Relaxed point defects in SnPbSr2Te4 (R-3m)

Each is one defect in a periodic cell, named by the atoms that it adds and removes. Nearby atoms may have rearranged, and its site needn't be the most stable one. Unless it was free, the lattice is the bulk crystal's, which may come from another functional.

One Te vacancy (Pb7Sn7Sr14Te27, charge +2), relaxed in r2SCAN+rVV10:
55
Lattice="-11.5736 4.0092 0 -2.3147 12.0276 0 -2.3147 -1.3364 -15.232" pbc="T T T"
Sn -4.564 2.638 -15.22
Sn -11.574 6.765 -15.222
Sn -13.959 10.649 -15.219
Sn -9.27 2.666 -15.118
Te -6.942 1.341 -13.434
Te -13.915 5.339 -13.439
Te -9.277 5.347 -13.435
Te -4.639 5.363 -13.433
Te -11.566 9.348 -13.434
Te -13.893 13.346 -13.437
Sr -11.588 3.986 -11.45
Sr -13.888 8.019 -11.451
Sr -4.634 0.165 -11.359
Sr -6.963 4.034 -11.447
Sr -9.398 7.938 -11.365
Sr -4.49 7.947 -11.363
Sr -11.546 12.029 -11.445
Te -6.943 6.737 -9.567
Te -9.212 10.667 -9.561
Te -4.669 10.672 -9.563
Te -9.255 2.672 -9.502
Te -4.635 2.752 -9.464
Te -11.624 6.64 -9.462
Te -13.827 10.668 -9.465
Pb -6.952 1.346 -7.616
Pb -2.366 1.32 -7.586
Pb -9.265 5.324 -7.616
Pb -4.629 5.403 -7.584
Pb -11.537 9.328 -7.599
Pb -6.942 9.351 -7.627
Pb -13.874 13.377 -7.615
Te -2.324 4.023 -5.765
Te -11.575 12.021 -5.761
Te -11.587 4.013 -5.742
Te -6.949 4.002 -5.732
Te -9.258 7.995 -5.746
Te -4.629 8.047 -5.727
Te -6.965 12.014 -5.727
Sr -4.609 2.677 -3.825
Sr -11.592 6.697 -3.807
Sr -6.95 6.695 -3.818
Sr -2.3 6.694 -3.805
Sr -9.27 10.66 -3.803
Sr -4.634 10.701 -3.769
Sr -11.586 14.68 -3.823
Te -2.312 1.374 -1.81
Te -9.296 5.304 -1.781
Te -4.645 5.405 -1.771
Te -6.967 9.339 -1.814
Te -2.287 9.346 -1.808
Te -11.573 9.357 -1.797
Te -9.186 13.346 -1.775
Sn -11.442 4.09 -0.124
Sn -4.633 7.854 -0.122
Sn -7.079 12.113 -0.112

One Te vacancy (Pb7Sn7Sr14Te27, charge -2, atomic moments summing to 0.9 μB), relaxed in r2SCAN+rVV10:
55
Lattice="-11.5736 4.0092 0 -2.3147 12.0276 0 -2.3147 -1.3364 -15.232" pbc="T T T"
Sn -9.243 10.497 -15.188
Sn -4.751 10.511 -15.135
Sn -7 9.282 -13.601
Te -6.962 1.288 -13.467
Te -9.311 5.287 -13.458
Te -4.594 5.284 -13.462
Te -11.575 9.312 -13.462
Te -13.911 13.292 -13.452
Te -13.903 5.275 -13.443
Sr -6.95 4.004 -11.586
Sr -11.588 3.95 -11.527
Sr -9.284 7.938 -11.519
Sr -4.628 7.933 -11.541
Sr -13.892 7.956 -11.525
Sr -11.57 11.986 -11.52
Sr -6.953 12.018 -11.504
Te -4.651 10.625 -9.551
Te -9.237 2.636 -9.545
Te -4.647 2.652 -9.53
Te -11.57 6.626 -9.516
Te -6.943 6.635 -9.547
Te -13.87 10.65 -9.54
Te -9.253 10.646 -9.536
Pb -6.95 9.307 -7.655
Pb -13.875 13.326 -7.667
Pb -2.325 1.292 -7.644
Pb -9.257 5.295 -7.64
Pb -4.627 5.307 -7.647
Pb -11.566 9.306 -7.636
Pb -9.267 13.32 -7.64
Te -11.587 3.964 -5.768
Te -6.929 3.982 -5.775
Te -2.316 3.964 -5.778
Te -9.257 7.966 -5.766
Te -4.616 8.002 -5.78
Te -11.598 11.993 -5.771
Te -6.945 11.953 -5.776
Sr -4.625 2.61 -3.782
Sr -11.565 6.637 -3.778
Sr -6.865 6.684 -3.751
Sr -9.273 10.654 -3.776
Sr -11.558 14.685 -3.764
Sr -2.344 6.649 -3.746
Sr -4.623 10.633 -3.716
Te -2.306 1.307 -1.868
Te -9.161 5.381 -1.898
Te -2.269 9.315 -1.858
Te -4.608 5.245 -1.845
Te -11.594 9.316 -1.848
Te -6.989 9.357 -1.824
Te -9.24 13.319 -1.827
Sn -2.348 4.006 -0.055
Sn -6.91 4.061 -0.091
Sn -11.691 11.997 -0.058
Sn -9.168 7.921 -0.043

One Te vacancy (Pb7Sn7Sr14Te27, charge +1, atomic moments summing to 0.3 μB), relaxed in r2SCAN+rVV10:
55
Lattice="-11.5736 4.0092 0 -2.3147 12.0276 0 -2.3147 -1.3364 -15.232" pbc="T T T"
Sn -9.267 2.662 -15.182
Sn -4.6 2.663 -15.223
Sn -11.586 6.721 -15.226
Sn -13.918 10.671 -15.224
Te -6.948 1.34 -13.436
Te -9.274 5.342 -13.44
Te -4.631 5.348 -13.44
Te -13.898 5.354 -13.438
Te -11.582 9.355 -13.442
Te -13.884 13.347 -13.441
Sr -11.58 3.997 -11.463
Sr -6.955 4.021 -11.46
Sr -13.888 8.02 -11.455
Sr -9.306 7.992 -11.457
Sr -4.574 7.993 -11.451
Sr -11.56 12.031 -11.454
Sr -4.632 0.061 -11.449
Te -6.941 6.722 -9.551
Te -9.256 2.675 -9.501
Te -4.631 2.69 -9.496
Te -11.574 6.675 -9.499
Te -13.875 10.689 -9.493
Te -9.23 10.675 -9.543
Te -4.653 10.679 -9.546
Pb -6.949 1.339 -7.622
Pb -2.335 1.328 -7.61
Pb -9.257 5.338 -7.62
Pb -4.633 5.373 -7.606
Pb -11.558 9.341 -7.614
Pb -6.947 9.355 -7.623
Pb -13.884 13.37 -7.617
Te -2.325 4.016 -5.757
Te -11.58 12.025 -5.75
Te -11.572 4.008 -5.742
Te -6.949 4.004 -5.73
Te -9.262 8.008 -5.74
Te -4.644 8.024 -5.732
Te -6.956 12.03 -5.735
Sr -4.619 2.692 -3.785
Sr -11.586 6.684 -3.793
Sr -6.964 6.68 -3.779
Sr -2.311 6.694 -3.791
Sr -9.262 10.681 -3.789
Sr -4.633 10.698 -3.788
Sr -11.569 14.681 -3.781
Te -2.316 1.349 -1.807
Te -9.324 5.301 -1.754
Te -11.573 9.355 -1.81
Te -6.946 9.351 -1.814
Te -2.311 9.362 -1.805
Te -4.632 5.437 -1.747
Te -9.165 13.333 -1.747
Sn -0.017 0.006 -0.047
Sn -4.647 8.021 -0.012
Sn -6.941 12.01 0

One Te vacancy (Pb7Sn7Sr14Te27, charge -1, atomic moments summing to 1.4 μB), relaxed in r2SCAN+rVV10:
55
Lattice="-11.5736 4.0092 0 -2.3147 12.0276 0 -2.3147 -1.3364 -15.232" pbc="T T T"
Sn -11.483 6.643 -15.228
Sn -6.955 9.265 -13.761
Te -6.965 1.293 -13.469
Te -13.897 5.273 -13.463
Te -9.296 5.303 -13.458
Te -4.595 5.29 -13.456
Te -11.532 9.302 -13.457
Te -13.931 13.306 -13.461
Sr -6.95 3.999 -11.564
Sr -4.635 -0.006 -11.496
Sr -11.582 3.953 -11.514
Sr -9.278 7.922 -11.487
Sr -4.605 7.918 -11.494
Sr -13.88 7.96 -11.52
Sr -11.573 11.986 -11.515
Te -9.244 10.636 -9.554
Te -4.657 10.627 -9.55
Te -9.245 2.625 -9.536
Te -4.638 2.64 -9.535
Te -11.568 6.624 -9.512
Te -6.943 6.638 -9.545
Te -13.862 10.642 -9.529
Pb -13.881 13.323 -7.653
Pb -2.336 1.285 -7.64
Pb -9.265 5.286 -7.635
Pb -4.626 5.301 -7.644
Pb -11.562 9.294 -7.634
Pb -6.948 9.307 -7.643
Pb -9.266 13.312 -7.645
Te -11.59 3.962 -5.757
Te -6.93 3.972 -5.769
Te -2.318 3.973 -5.778
Te -9.26 7.95 -5.754
Te -4.638 7.973 -5.762
Te -11.602 11.981 -5.776
Te -6.944 11.955 -5.767
Sr -4.618 2.619 -3.79
Sr -11.59 6.645 -3.792
Sr -9.278 10.644 -3.789
Sr -11.558 14.658 -3.796
Sr -6.91 6.654 -3.741
Sr -2.351 6.661 -3.741
Sr -4.63 10.612 -3.735
Te -2.3 1.283 -1.841
Te -9.267 5.313 -1.829
Te -4.63 5.255 -1.829
Te -11.605 9.321 -1.842
Te -7.001 9.34 -1.832
Te -2.25 9.352 -1.829
Te -9.225 13.313 -1.819
Sn -6.975 11.911 -0.087
Sn -6.87 4.056 -0.03
Sn -2.355 4.056 -0.036
Sn -11.701 11.981 -0.047
Sn -2.316 11.963 -0.026

One Te vacancy (Pb7Sn7Sr14Te27, charge -3, atomic moments summing to 0.4 μB), relaxed in r2SCAN+rVV10:
55
Lattice="-11.5736 4.0092 0 -2.3147 12.0276 0 -2.3147 -1.3364 -15.232" pbc="T T T"
Sn -9.052 10.467 -15.104
Sn -4.854 10.493 -15.116
Te -6.943 1.304 -13.45
Te -9.314 5.288 -13.455
Te -4.584 5.276 -13.462
Sn -6.951 9.235 -13.492
Te -13.912 5.274 -13.442
Te -11.577 9.305 -13.446
Te -13.895 13.291 -13.443
Sr -6.943 4.012 -11.595
Sr -11.588 3.953 -11.54
Sr -4.639 7.936 -11.543
Sr -13.883 7.954 -11.532
Sr -9.264 7.951 -11.54
Sr -11.565 11.978 -11.539
Sr -6.953 11.972 -11.535
Te -9.24 2.636 -9.551
Te -4.648 2.636 -9.541
Te -11.565 6.624 -9.513
Te -6.943 6.62 -9.514
Te -13.863 10.646 -9.532
Te -9.259 10.648 -9.529
Te -4.637 10.637 -9.533
Pb -2.324 1.304 -7.657
Pb -4.636 5.288 -7.654
Pb -6.951 9.309 -7.656
Pb -13.878 13.325 -7.67
Pb -9.257 5.301 -7.636
Pb -11.576 9.315 -7.635
Pb -9.269 13.321 -7.646
Te -11.62 3.978 -5.784
Te -6.937 3.982 -5.781
Te -2.319 3.96 -5.762
Te -9.251 7.977 -5.757
Te -4.617 7.993 -5.79
Te -11.605 11.991 -5.778
Te -6.953 11.959 -5.778
Sr -4.651 2.601 -3.764
Sr -11.555 6.644 -3.772
Sr -9.276 10.686 -3.754
Sr -11.617 14.71 -3.785
Sr -6.86 6.678 -3.748
Sr -2.346 6.652 -3.743
Sr -4.636 10.628 -3.721
Te -2.289 1.31 -1.89
Te -4.606 5.24 -1.85
Te -9.156 5.392 -1.905
Te -11.594 9.325 -1.855
Te -2.304 9.312 -1.866
Te -9.361 13.398 -1.911
Te -6.974 9.333 -1.847
Sn -6.929 3.997 -0.134
Sn -11.645 12.037 -0.082
Sn -2.344 4.015 -0.023
Sn -9.134 7.939 -0.045

One Sr vacancy (Pb7Sn7Sr13Te28, charge -2), relaxed in r2SCAN+rVV10:
55
Lattice="-11.5736 4.0092 0 -2.3147 12.0276 0 -2.3147 -1.3364 -15.232" pbc="T T T"
Sn -9.255 2.675 -15.23
Te -6.965 1.336 -13.425
Te -13.927 5.316 -13.409
Te -9.254 5.33 -13.426
Te -4.644 5.39 -13.4
Te -11.536 9.329 -13.388
Te -6.946 9.345 -13.434
Te -13.885 13.376 -13.43
Sr -11.584 4.022 -11.468
Sr -13.896 8.012 -11.476
Sr -4.612 8.035 -11.451
Sr -11.572 12.024 -11.459
Sr -6.964 12.015 -11.457
Sr -6.932 4.014 -11.447
Sr -9.24 8 -11.444
Te -4.616 2.647 -9.525
Te -9.276 2.688 -9.536
Te -11.574 6.689 -9.503
Te -6.911 6.698 -9.511
Te -13.869 10.685 -9.505
Te -9.26 10.68 -9.497
Te -4.627 10.701 -9.498
Pb -6.842 1.309 -7.57
Pb -2.328 1.309 -7.57
Pb -9.332 5.271 -7.565
Pb -4.648 5.439 -7.566
Pb -6.909 9.348 -7.567
Pb -11.572 9.351 -7.627
Pb -13.89 13.391 -7.579
Te -4.625 8.02 -5.758
Te -6.949 12.025 -5.756
Te -11.587 3.997 -5.749
Te -6.948 4.007 -5.714
Te -2.318 4.009 -5.726
Te -9.27 8.01 -5.724
Te -11.568 12.023 -5.73
Sr -4.61 2.628 -3.78
Sr -11.595 6.638 -3.778
Sr -6.908 6.722 -3.782
Sr -2.331 6.718 -3.783
Sr -9.211 10.689 -3.78
Sr -11.617 14.704 -3.779
Te -2.308 1.348 -1.773
Te -4.614 5.339 -1.822
Te -9.236 5.354 -1.822
Te -2.295 9.343 -1.776
Te -11.564 9.356 -1.834
Te -6.936 9.362 -1.784
Te -9.259 13.365 -1.817
Sn -2.284 3.88 -0.056
Sn -9.158 8.116 -0.061
Sn -11.7 12.061 -0.052
Sn -0.025 0.017 -0.033
Sn -4.606 8.032 -0.036
Sn -6.95 11.995 -0.03

One Pb vacancy (Pb6Sn7Sr14Te28, charge -2), relaxed in r2SCAN+rVV10:
55
Lattice="-11.5736 4.0092 0 -2.3147 12.0276 0 -2.3147 -1.3364 -15.232" pbc="T T T"
Sn -11.573 6.682 -15.23
Te -6.935 1.317 -13.443
Te -13.9 5.345 -13.431
Te -4.63 5.344 -13.436
Te -9.252 5.355 -13.435
Te -11.578 9.34 -13.43
Te -6.95 9.358 -13.434
Te -13.91 13.362 -13.437
Sr -11.565 4.014 -11.431
Sr -6.942 3.997 -11.433
Sr -13.887 8.019 -11.442
Sr -9.225 8.034 -11.39
Sr -4.659 8.03 -11.396
Sr -11.577 12.033 -11.437
Sr -6.94 11.994 -11.391
Te -9.254 2.674 -9.504
Te -4.606 2.664 -9.506
Te -6.935 6.644 -9.515
Te -11.565 6.701 -9.511
Te -13.897 10.689 -9.507
Te -9.286 10.708 -9.516
Te -4.598 10.702 -9.518
Pb -2.364 1.262 -7.603
Pb -9.203 5.416 -7.639
Pb -4.667 5.43 -7.608
Pb -11.467 9.347 -7.603
Pb -9.217 13.279 -7.635
Pb -13.986 13.368 -7.641
Te -11.574 3.99 -5.733
Te -6.959 4.018 -5.734
Te -2.312 4.004 -5.743
Te -9.285 8 -5.727
Te -4.597 7.999 -5.729
Te -11.554 12.025 -5.733
Te -6.946 12.063 -5.73
Sr -6.94 6.715 -3.854
Sr -4.656 10.673 -3.854
Sr -4.623 2.683 -3.811
Sr -11.575 6.674 -3.811
Sr -2.301 6.673 -3.808
Sr -9.221 10.674 -3.847
Sr -11.567 14.697 -3.801
Te -2.316 1.326 -1.805
Te -9.236 5.344 -1.814
Te -4.629 5.364 -1.8
Te -6.929 9.349 -1.807
Te -11.54 9.35 -1.803
Te -2.305 9.367 -1.815
Te -9.25 13.362 -1.809
Sn -11.566 4.004 -0.011
Sn -6.947 4.005 -0.004
Sn -2.307 4.011 -0.003
Sn -4.632 8.01 -0.007
Sn -11.57 12.026 -0.007
Sn -6.935 12.031 -0.004

One Sn vacancy (Pb7Sn6Sr14Te28, charge -2), relaxed in r2SCAN+rVV10:
55
Lattice="-11.5736 4.0092 0 -2.3147 12.0276 0 -2.3147 -1.3364 -15.232" pbc="T T T"
Sn -11.633 6.618 -15.213
Sn -9.158 10.682 -15.214
Sn -13.916 10.779 -15.22
Te -6.923 1.332 -13.422
Te -9.275 5.319 -13.421
Te -13.896 5.408 -13.426
Te -4.646 5.372 -13.423
Te -6.996 9.33 -13.423
Te -11.577 9.35 -13.417
Te -13.839 13.333 -13.425
Sr -4.595 -0.015 -11.53
Sr -11.608 3.99 -11.537
Sr -6.941 4.01 -11.484
Sr -13.89 8.04 -11.483
Sr -9.271 8.005 -11.485
Sr -4.631 8.059 -11.536
Sr -11.555 12.018 -11.481
Te -9.253 2.686 -9.507
Te -4.626 2.671 -9.502
Te -11.585 6.67 -9.496
Te -6.926 6.684 -9.507
Te -13.894 10.719 -9.491
Te -9.228 10.688 -9.494
Te -4.621 10.688 -9.505
Pb -6.942 1.338 -7.62
Pb -2.317 1.336 -7.622
Pb -4.631 5.346 -7.618
Pb -9.254 5.35 -7.629
Pb -11.569 9.359 -7.625
Pb -6.946 9.352 -7.613
Pb -13.882 13.367 -7.621
Te -2.306 3.986 -5.754
Te -11.578 4.014 -5.736
Te -6.973 4.016 -5.746
Te -9.274 8.019 -5.735
Te -4.612 8.035 -5.746
Te -11.572 12.031 -5.74
Te -6.947 12.016 -5.735
Sr -4.643 2.685 -3.763
Sr -6.927 6.698 -3.758
Sr -2.308 6.664 -3.761
Sr -9.258 10.693 -3.758
Sr -11.57 6.643 -3.707
Sr -4.593 10.713 -3.705
Sr -11.605 14.716 -3.712
Te -2.362 1.371 -1.819
Te -9.202 5.373 -1.82
Te -4.622 5.355 -1.825
Te -11.553 9.331 -1.818
Te -2.305 9.296 -1.817
Te -6.925 9.383 -1.819
Te -9.275 13.369 -1.822
Sn -2.283 3.928 -0.022
Sn -7.038 4.022 -0.029
Sn -4.569 8.085 -0.029

One Sn vacancy (Pb7Sn6Sr14Te28, charge -1, atomic moments summing to 0.6 μB), relaxed in r2SCAN+rVV10:
55
Lattice="-11.5736 4.0092 0 -2.3147 12.0276 0 -2.3147 -1.3364 -15.232" pbc="T T T"
Sn -11.633 6.621 -15.212
Sn -9.159 10.676 -15.209
Sn -13.908 10.781 -15.217
Te -6.911 1.326 -13.43
Te -9.273 5.317 -13.426
Te -13.895 5.42 -13.446
Te -4.641 5.374 -13.438
Te -6.991 9.33 -13.444
Te -11.571 9.352 -13.425
Te -13.819 13.33 -13.441
Sr -4.589 -0.016 -11.518
Sr -11.608 3.99 -11.53
Sr -6.939 4.008 -11.471
Sr -13.887 8.039 -11.47
Sr -9.264 8.008 -11.473
Sr -4.627 8.06 -11.527
Sr -11.553 12.02 -11.465
Te -9.255 2.688 -9.512
Te -4.626 2.671 -9.508
Te -11.585 6.669 -9.504
Te -6.923 6.683 -9.512
Te -13.894 10.721 -9.495
Te -9.226 10.688 -9.498
Te -4.62 10.688 -9.514
Pb -6.942 1.338 -7.621
Pb -2.317 1.337 -7.623
Pb -4.63 5.346 -7.617
Pb -9.255 5.351 -7.63
Pb -11.57 9.358 -7.625
Pb -6.945 9.352 -7.611
Pb -13.882 13.366 -7.619
Te -11.578 4.015 -5.728
Te -6.976 4.016 -5.742
Te -2.305 3.983 -5.749
Te -9.276 8.019 -5.729
Te -4.612 8.034 -5.739
Te -11.573 12.033 -5.736
Te -6.945 12.014 -5.728
Sr -4.647 2.684 -3.779
Sr -6.935 6.696 -3.769
Sr -2.312 6.663 -3.774
Sr -9.262 10.695 -3.771
Sr -11.574 6.643 -3.716
Sr -4.591 10.713 -3.712
Sr -11.611 14.717 -3.723
Te -2.382 1.375 -1.804
Te -9.208 5.372 -1.801
Te -4.629 5.352 -1.82
Te -11.558 9.328 -1.804
Te -2.306 9.28 -1.797
Te -6.927 9.385 -1.817
Te -9.287 13.38 -1.812
Sn -2.291 3.924 -0.026
Sn -7.039 4.029 -0.034
Sn -4.569 8.081 -0.032

One interstitial Te atom (Pb7Sn7Sr14Te29, charge -2), relaxed in r2SCAN+rVV10:
57
Lattice="-11.5736 4.0092 0 -2.3147 12.0276 0 -2.3147 -1.3364 -15.232" pbc="T T T"
Sn -2.341 -1.315 -15.166
Te -7.314 9.122 -13.651
Te -13.934 5.805 -13.643
Te -13.5 13.106 -13.637
Te -6.894 1.347 -13.476
Te -9.268 5.287 -13.473
Te -4.686 5.378 -13.486
Te -11.572 9.35 -13.437
Te -4.602 10.705 -12.301
Sr -6.941 4.011 -11.5
Sr -9.314 7.957 -11.465
Sr -13.91 8.117 -11.465
Sr -11.48 11.992 -11.453
Sr -4.771 0.103 -11.373
Sr -11.394 4.119 -11.365
Sr -4.62 7.839 -11.392
Te -9.212 2.635 -9.477
Te -4.615 2.738 -9.468
Te -11.624 6.729 -9.454
Te -6.974 6.669 -9.472
Te -9.24 10.622 -9.453
Te -13.832 10.727 -9.447
Te -4.644 10.699 -8.999
Pb -9.272 5.35 -7.605
Pb -4.616 5.366 -7.575
Pb -9.254 13.347 -7.593
Pb -2.334 1.341 -7.522
Pb -6.935 9.347 -7.504
Pb -11.579 9.359 -7.545
Pb -13.899 13.372 -7.523
Te -6.973 4.011 -5.769
Te -11.561 4.024 -5.709
Te -2.32 4.073 -5.69
Te -9.336 7.945 -5.702
Te -4.622 8.004 -5.683
Te -11.526 12.028 -5.698
Te -6.959 12.035 -5.702
Sr -4.644 2.687 -3.804
Sr -6.973 6.679 -3.787
Sr -2.291 6.705 -3.75
Sr -9.25 10.664 -3.814
Sr -9.282 2.697 -3.745
Sr -11.603 6.627 -3.723
Sr -4.592 10.719 -3.748
Te -4.647 5.349 -1.97
Te -11.532 9.31 -1.928
Te -6.923 9.383 -1.93
Te -9.278 13.358 -1.944
Te -2.392 1.37 -1.831
Te -9.224 5.36 -1.797
Te -2.3 9.339 -1.807
Sn -6.869 3.912 -0.076
Sn -2.292 4.135 -0.08
Sn -4.732 7.993 -0.086
Sn -6.973 11.939 -0.056
Sn -11.454 12.047 -0.067
Sn -9.324 8.091 -0.043

One interstitial Te atom (Pb7Sn7Sr14Te29, charge -1, atomic moments summing to 0.6 μB), relaxed in r2SCAN+rVV10:
57
Lattice="-11.5736 4.0092 0 -2.3147 12.0276 0 -2.3147 -1.3364 -15.232" pbc="T T T"
Sn -4.635 10.698 -14.957
Te -7.035 1.388 -13.559
Te -4.639 5.259 -13.555
Te -13.917 5.636 -13.636
Te -7.188 9.212 -13.617
Te -13.668 13.199 -13.614
Te -9.192 5.383 -13.55
Te -11.589 9.355 -13.454
Te -4.627 10.746 -11.696
Sr -4.948 0.167 -11.526
Sr -6.938 4.014 -11.528
Sr -11.26 4.175 -11.488
Sr -4.617 7.723 -11.547
Sr -13.886 8.036 -11.486
Sr -9.285 8.016 -11.486
Sr -11.562 12.004 -11.483
Te -9.209 2.637 -9.499
Te -4.623 2.707 -9.502
Te -11.583 6.716 -9.483
Te -6.958 6.678 -9.517
Te -13.869 10.691 -9.492
Te -9.268 10.661 -9.482
Te -4.605 10.692 -8.753
Pb -9.266 5.326 -7.606
Pb -4.635 5.373 -7.59
Pb -11.583 9.365 -7.564
Pb -9.225 13.347 -7.584
Pb -2.326 1.464 -7.527
Pb -7.031 9.291 -7.527
Pb -13.783 13.285 -7.527
Te -6.95 3.997 -5.762
Te -11.546 4.016 -5.733
Te -2.33 4.126 -5.666
Te -9.359 7.94 -5.694
Te -4.641 7.986 -5.707
Te -11.485 11.997 -5.666
Te -6.957 12.039 -5.712
Sr -9.264 2.706 -3.767
Sr -4.614 2.674 -3.779
Sr -6.989 6.657 -3.787
Sr -9.222 10.654 -3.783
Sr -4.589 10.697 -3.801
Sr -11.63 6.629 -3.741
Sr -2.308 6.755 -3.725
Te -4.652 5.358 -1.926
Te -11.555 9.327 -1.904
Te -6.894 9.357 -1.91
Te -9.263 13.371 -1.91
Te -2.333 1.283 -1.806
Te -9.3 5.361 -1.797
Te -2.278 9.426 -1.794
Sn -6.944 3.98 -0.129
Sn -2.287 4.042 -0.127
Sn -4.649 8.03 -0.124
Sn -9.339 8.073 -0.088
Sn -6.954 11.934 -0.096
Sn -11.476 12.073 -0.086

One interstitial Sr atom (Pb7Sn7Sr15Te28, charge +2), relaxed in r2SCAN+rVV10:
57
Lattice="-11.5736 4.0092 0 -2.3147 12.0276 0 -2.3147 -1.3364 -15.232" pbc="T T T"
Sn -9.343 2.777 -15.135
Sn -4.689 10.561 -15.139
Sn -13.768 10.7 -15.14
Sr -9.238 8.037 -14.644
Te -6.978 1.401 -13.447
Te -13.927 5.306 -13.446
Te -4.57 5.325 -13.444
Te -13.897 13.36 -13.433
Te -9.263 5.225 -13.245
Te -11.689 9.422 -13.242
Te -6.83 9.411 -13.208
Sr -4.669 0.028 -11.364
Sr -11.598 3.982 -11.373
Sr -6.914 4.034 -11.356
Sr -13.88 7.974 -11.357
Sr -4.586 8.011 -11.362
Sr -11.584 12.065 -11.372
Sr -9.246 8.02 -11.107
Te -9.245 2.686 -9.475
Te -4.627 2.678 -9.462
Te -13.878 10.677 -9.465
Te -4.65 10.706 -9.471
Te -11.603 6.643 -9.429
Te -6.877 6.669 -9.421
Te -9.274 10.744 -9.426
Pb -2.345 1.315 -7.591
Pb -6.952 1.358 -7.598
Pb -9.248 5.332 -7.596
Pb -4.587 5.358 -7.585
Pb -11.588 9.337 -7.591
Pb -6.934 9.376 -7.566
Pb -13.908 13.361 -7.633
Te -11.553 4.018 -5.75
Te -9.288 8.006 -5.77
Te -4.613 8.008 -5.761
Te -11.63 12.043 -5.758
Te -6.943 3.977 -5.734
Te -2.316 3.995 -5.726
Te -6.958 12.054 -5.75
Sr -6.96 6.618 -3.878
Sr -11.571 6.688 -3.851
Sr -9.336 10.733 -3.889
Sr -4.574 10.715 -3.866
Sr -4.618 2.667 -3.838
Sr -2.33 6.673 -3.847
Sr -11.585 14.697 -3.849
Te -6.974 9.359 -2.362
Te -2.315 1.385 -1.799
Te -9.327 5.304 -1.799
Te -4.583 5.331 -1.796
Te -11.609 9.327 -1.797
Te -2.25 9.309 -1.797
Te -9.26 13.447 -1.804
Sn -9.694 7.746 -0.17
Sn -6.972 12.575 -0.169
Sn -4.165 7.745 -0.147
Sn -2.305 4.006 -0.023

One interstitial Sr atom (Pb7Sn7Sr15Te28, charge +1, atomic moments summing to 0.5 μB), relaxed in r2SCAN+rVV10:
57
Lattice="-11.5736 4.0092 0 -2.3147 12.0276 0 -2.3147 -1.3364 -15.232" pbc="T T T"
Sn -9.287 2.74 -15.162
Sn -4.681 10.554 -15.155
Sn -13.782 10.753 -15.156
Sr -9.63 7.841 -14.71
Te -6.917 1.36 -13.436
Te -4.6 5.355 -13.445
Te -13.91 13.414 -13.402
Te -13.997 5.295 -13.318
Te -6.968 9.298 -13.329
Te -9.147 5.173 -13.195
Te -11.707 9.554 -13.181
Sr -11.587 4.024 -11.394
Sr -13.877 8.003 -11.378
Sr -4.608 8.036 -11.406
Sr -6.992 11.971 -11.381
Sr -6.848 4.004 -11.322
Sr -11.585 12.142 -11.34
Sr -9.226 8.008 -11.15
Te -4.578 2.633 -9.457
Te -13.885 10.708 -9.462
Te -4.633 10.697 -9.47
Te -9.238 2.737 -9.44
Te -11.587 6.661 -9.436
Te -6.847 6.683 -9.419
Te -9.288 10.726 -9.425
Pb -2.31 1.323 -7.584
Pb -6.932 1.359 -7.604
Pb -4.558 5.343 -7.582
Pb -9.219 5.376 -7.585
Pb -11.59 9.329 -7.584
Pb -6.939 9.39 -7.564
Pb -13.89 13.371 -7.628
Te -6.923 3.973 -5.751
Te -4.632 8.028 -5.798
Te -11.6 12.005 -5.779
Te -6.945 12.073 -5.755
Te -2.282 3.976 -5.687
Te -11.483 4.087 -5.736
Te -9.289 8.023 -5.727
Sr -6.949 6.612 -3.863
Sr -2.38 6.717 -3.876
Sr -4.504 10.775 -3.916
Sr -11.552 14.616 -3.871
Sr -4.614 2.674 -3.807
Sr -9.278 10.735 -3.841
Sr -11.522 6.734 -3.688
Te -6.808 9.388 -2.387
Te -9.173 5.091 -1.857
Te -11.696 9.608 -1.859
Te -2.32 1.375 -1.783
Te -4.595 5.332 -1.794
Te -2.29 9.352 -1.783
Te -9.222 13.425 -1.776
Sn -10.052 7.541 -0.386
Sn -4.283 7.819 -0.114
Sn -6.917 12.464 -0.103
Sn -2.277 4.049 -0.013

One interstitial Pb atom (Pb8Sn7Sr14Te28, charge +2), relaxed in r2SCAN+rVV10:
57
Lattice="-11.5736 4.0092 0 -2.3147 12.0276 0 -2.3147 -1.3364 -15.232" pbc="T T T"
Sn -4.668 10.587 -15.16
Sn -9.335 2.729 -15.142
Sn -13.797 10.719 -15.146
Pb -9.332 7.994 -14.627
Te -6.949 1.382 -13.436
Te -13.933 5.289 -13.439
Te -4.617 5.321 -13.447
Te -13.897 13.353 -13.432
Te -9.278 5.153 -13.259
Te -6.826 9.45 -13.313
Te -11.734 9.485 -13.253
Sr -11.611 3.975 -11.361
Sr -6.916 4.023 -11.358
Sr -13.897 7.987 -11.376
Sr -4.604 8.016 -11.397
Sr -6.988 12.043 -11.35
Sr -11.579 12.087 -11.36
Sr -9.26 8.018 -11.235
Te -9.247 2.698 -9.459
Te -4.623 2.679 -9.46
Te -11.591 6.664 -9.456
Te -6.892 6.687 -9.462
Te -13.885 10.683 -9.474
Te -4.654 10.689 -9.466
Te -9.275 10.713 -9.445
Pb -6.951 1.344 -7.596
Pb -2.333 1.318 -7.599
Pb -9.238 5.359 -7.612
Pb -4.596 5.367 -7.598
Pb -11.59 9.34 -7.602
Pb -6.943 9.363 -7.578
Pb -13.901 13.357 -7.626
Te -11.527 4.032 -5.762
Te -9.278 8.016 -5.751
Te -4.614 8.017 -5.754
Te -6.946 3.983 -5.739
Te -2.318 3.996 -5.734
Te -11.616 12.041 -5.742
Te -6.953 12.039 -5.747
Sr -6.943 6.628 -3.871
Sr -9.315 10.723 -3.864
Sr -4.545 10.739 -3.882
Sr -9.256 2.671 -3.832
Sr -4.622 2.664 -3.841
Sr -11.568 6.692 -3.842
Sr -2.323 6.667 -3.838
Te -6.907 9.376 -2.288
Te -2.315 1.378 -1.801
Te -9.278 5.34 -1.809
Te -4.586 5.333 -1.795
Te -11.574 9.323 -1.789
Te -2.275 9.324 -1.808
Te -9.241 13.405 -1.802
Sn -4.234 7.787 -0.161
Sn -9.684 7.743 -0.115
Sn -6.941 12.506 -0.135
Sn -2.319 4.014 -0.021
